Relaxed surfaces of Ag2Ta2O7 (Fd-3m)

Miller indices refer to the conventional cell with roughly a = 10.4 Å. A slab's termination, or an adsorbate's site, needn't be the most stable one. Unless it was free, the lattice is the bulk crystal's, which may come from another functional.

A (111) slab (16 Ag, 56 O and 16 Ta atoms, net moment 10 μB), relaxed in r2SCAN with the first 32 atoms held:
88
Lattice="7.3515 0 0 0 12.7332 0 0 0 26.9049" pbc="T T F"
Ta 0 2.122 11.548
Ta 3.676 2.122 11.548
Ag 1.838 5.305 11.548
Ta 5.514 5.305 11.548
Ta 0 8.489 11.548
Ta 3.676 8.489 11.548
Ta 1.838 11.672 11.548
Ag 5.514 11.672 11.548
O 5.514 1.551 11.952
O 4.1 3.999 11.952
O 6.927 3.999 11.952
O 1.838 7.918 11.952
O 0.424 10.366 11.952
O 3.251 10.366 11.952
O 0.424 1.877 13.452
O 3.251 1.877 13.452
O 5.514 5.795 13.452
O 4.1 8.244 13.452
O 6.927 8.244 13.452
O 1.838 12.162 13.452
O 1.838 5.305 13.799
O 5.514 11.672 13.799
Ta 1.838 1.061 14.549
Ag 5.514 1.061 14.549
Ag 0 4.244 14.549
Ag 3.676 4.244 14.549
Ag 1.838 7.428 14.549
Ta 5.514 7.428 14.549
Ag 0 10.611 14.549
Ag 3.676 10.611 14.549
O 5.514 3.183 15.3
O 1.838 9.55 15.3
O 1.794 9.486 7.01
O 5.356 3.77 7.088
O 5.809 1.049 8.014
O 1.668 1.001 8.2
O 5.512 7.195 8.19
Ta 5.507 2.915 8.609
Ag 3.752 12.707 8.592
Ag 1.78 2.986 8.733
Ag 3.735 6.071 8.689
Ag 7.3 6.089 8.716
Ag 5.576 9.305 8.69
Ta 1.815 9.549 8.747
Ag 7.334 12.616 8.675
O 1.844 5.116 9.213
O 5.683 11.43 9.239
O 3.86 2.511 9.536
O 0.367 8.624 9.527
O 3.349 8.777 9.534
O 1.621 11.314 9.455
O 7.176 2.638 9.617
O 5.524 4.684 9.686
O 3.23 0.232 11.103
O 0.44 0.251 11.194
O 6.909 6.641 11.19
O 4.116 6.65 11.157
O 5.517 9.041 11.207
O 1.847 2.648 11.314
O 3.473 0.224 15.662
O 2.08 2.846 15.741
O 5.504 9.074 15.737
O 4.114 6.589 15.797
O 6.958 6.665 15.785
O 0.708 0.449 15.889
Ag 6.278 2.797 17.207
O 7.102 10.842 17.397
Ta 3.832 0.096 17.478
O 5.724 0.602 17.535
Ta 5.691 9.552 17.532
Ag 2.073 9.723 17.456
Ta 2.049 3.154 17.572
O 0.533 4.552 17.582
Ta 7.344 6.421 17.592
Ta 3.79 6.483 17.629
O 1.865 6.926 17.753
O 4.45 10.987 17.833
O 3.171 4.657 18.01
O 3.42 1.897 18.054
O 4.198 8.294 18.128
Ta 0.214 12.688 18.137
O 5.557 5.934 18.193
O 6.907 8.236 18.224
O 2.148 12.228 18.151
O 0.741 1.967 18.326
O 7.143 12.341 19.779
O 0.399 6.059 20.24
O 0.993 5.116 20.7

A (111) slab (8 Ag, 28 O and 8 Ta atoms, net moment 4 μB), relaxed in r2SCAN with the first 18 atoms held:
44
Lattice="7.3515 0 0 -3.6757 6.3666 0 0 0 25.4043" pbc="T T F"
Ag 0 0 10.855
Ag 3.676 0 10.855
Ag -1.838 3.183 10.855
Ta 1.838 3.183 10.855
O -1.838 5.305 11.605
O 0.424 2.367 11.952
O 3.251 2.367 11.952
O 1.838 4.816 11.952
O 4.1 0.245 13.452
O 6.927 0.245 13.452
O 5.514 2.693 13.452
Ta 0 2.122 13.856
Ta 3.676 2.122 13.856
Ag -1.838 5.305 13.856
Ta 1.838 5.305 13.856
O 1.838 1.551 14.26
O 0.424 3.999 14.26
O 3.251 3.999 14.26
O 0.489 2.405 7.13
O 3.186 2.405 7.13
O 1.838 4.741 7.13
O -1.838 3.759 7.531
O -3.177 6.079 7.531
O -0.499 6.079 7.531
Ta 1.838 1.131 7.745
Ta 0.061 4.209 7.745
Ta 3.615 4.209 7.745
Ag 5.514 1.061 8.076
O 1.838 1.534 9.538
O 0.41 4.008 9.538
O 3.266 4.008 9.538
O 5.514 1.061 10.254
O -0.49 1.839 15.69
O 4.166 1.839 15.69
O 1.838 5.872 15.69
Ta 5.514 1.061 16.892
O -1.838 5.305 17.539
Ag 1.838 0.944 17.626
Ag -0.101 4.303 17.626
Ag 3.777 4.303 17.626
O 1.838 3.183 17.735
O 3.961 0.164 17.821
O 7.067 0.164 17.821
O 5.514 2.854 17.821

A (331) slab (20 Ag, 70 O and 20 Ta atoms, net moment 8.9 μB), relaxed in r2SCAN with the first 44 atoms held:
110
Lattice="7.3515 0 0 3.6757 16.0222 0 0 0 26.8257" pbc="T T F"
O 5.514 7.427 11.349
Ta 3.676 6.746 11.509
Ta 7.351 6.746 11.509
Ta 5.514 14.757 11.509
Ag 9.189 14.757 11.509
O 1.838 6.065 11.67
O 4.1 13.59 12.22
O 6.927 13.59 12.22
O 5.514 3.535 12.266
O 1.838 2.951 12.404
O 3.251 8.335 12.587
O 7.776 8.335 12.587
Ag 3.676 1.687 12.702
Ag 7.351 1.687 12.702
Ag 5.514 9.698 12.702
Ta 9.189 9.698 12.702
O 3.251 11.06 12.817
O 7.776 11.06 12.817
O 5.514 0.422 13
O 5.514 15.86 13.138
O 4.1 5.806 13.183
O 6.927 5.806 13.183
O 9.189 13.33 13.734
Ag 1.838 4.638 13.894
Ta 5.514 4.638 13.894
Ta 3.676 12.649 13.894
Ta 7.351 12.649 13.894
O 5.514 11.968 14.055
O 4.1 3.47 14.605
O 6.927 3.47 14.605
O 9.189 9.438 14.651
O 5.514 8.854 14.789
O 4.1 14.238 14.972
O 6.927 14.238 14.972
Ag 3.676 7.589 15.087
Ag 7.351 7.589 15.087
Ta 5.514 15.601 15.087
Ag 9.189 15.601 15.087
O 0.424 0.941 15.202
O 3.251 0.941 15.202
O 1.838 6.325 15.385
O 5.514 5.741 15.523
O 3.251 11.709 15.568
O 7.776 11.709 15.568
O 5.703 13.101 6.956
O 2.537 7.634 7.487
O 7.012 15.838 7.624
O 5.718 7.455 7.791
Ag 3.942 6.243 7.96
O 7.856 9.499 8.095
Ta 6.049 14.259 8.197
O 4.264 15.323 8.18
O 5.53 4.935 8.302
Ag 7.219 6.198 8.355
O 4.405 2.867 8.583
Ag 5.912 9.291 8.605
Ag 9.643 14.363 8.632
O 1.512 5.02 8.658
O 5.632 0.459 8.786
O 1.84 1.727 8.825
O 3.828 9.894 8.78
Ta 2.098 8.815 8.892
Ta 3.698 1.155 8.999
O 7.762 13.486 8.965
Ta 7.508 0.901 9.256
O 9.958 12.439 9.291
Ag 4.398 11.698 9.548
O 6.896 2.619 9.788
O 7.991 7.574 9.786
Ag 8.137 11.627 9.791
O 3.208 7.616 9.926
O 6.191 10.83 9.892
O 5.219 13.55 9.895
Ta 5.31 3.748 10.213
O 6.691 15.763 10.326
Ag 1.661 3.956 10.465
O 3.932 5.018 10.501
O 6.725 5.111 10.598
O 4.185 2.061 10.748
O 9.085 9.931 10.669
O 0.357 0.08 10.902
Ag 5.493 10.607 16.048
Ta 7.397 2.546 16.214
Ta 9.125 10.557 16.2
Ta 3.747 2.521 16.273
O 1.883 3.134 16.317
O 5.568 1.974 16.48
O 7.778 8.896 16.642
O 3.478 9.398 17.039
O 9.09 14.28 17.136
O 5.573 15.286 17.105
Ag 1.948 5.423 17.343
Ta 5.663 5.496 17.341
Ag 3.639 13.334 17.297
O 7.015 4.242 17.374
O 4.266 4.258 17.401
O 5.432 12.232 17.429
Ag 7.189 13.369 17.366
Ag 6.123 0.009 18.006
O 3.423 1.616 18.038
O 7.668 1.588 18.075
O 4.292 6.868 18.14
O 8.498 10.576 18.077
O 7.019 6.945 18.19
Ta 1.902 0.59 18.46
Ta 7.615 8.757 18.467
Ta 3.892 8.577 18.592
O 5.722 9.163 19.034
O 2.089 8.409 19.293
O 5.606 15.89 20.049
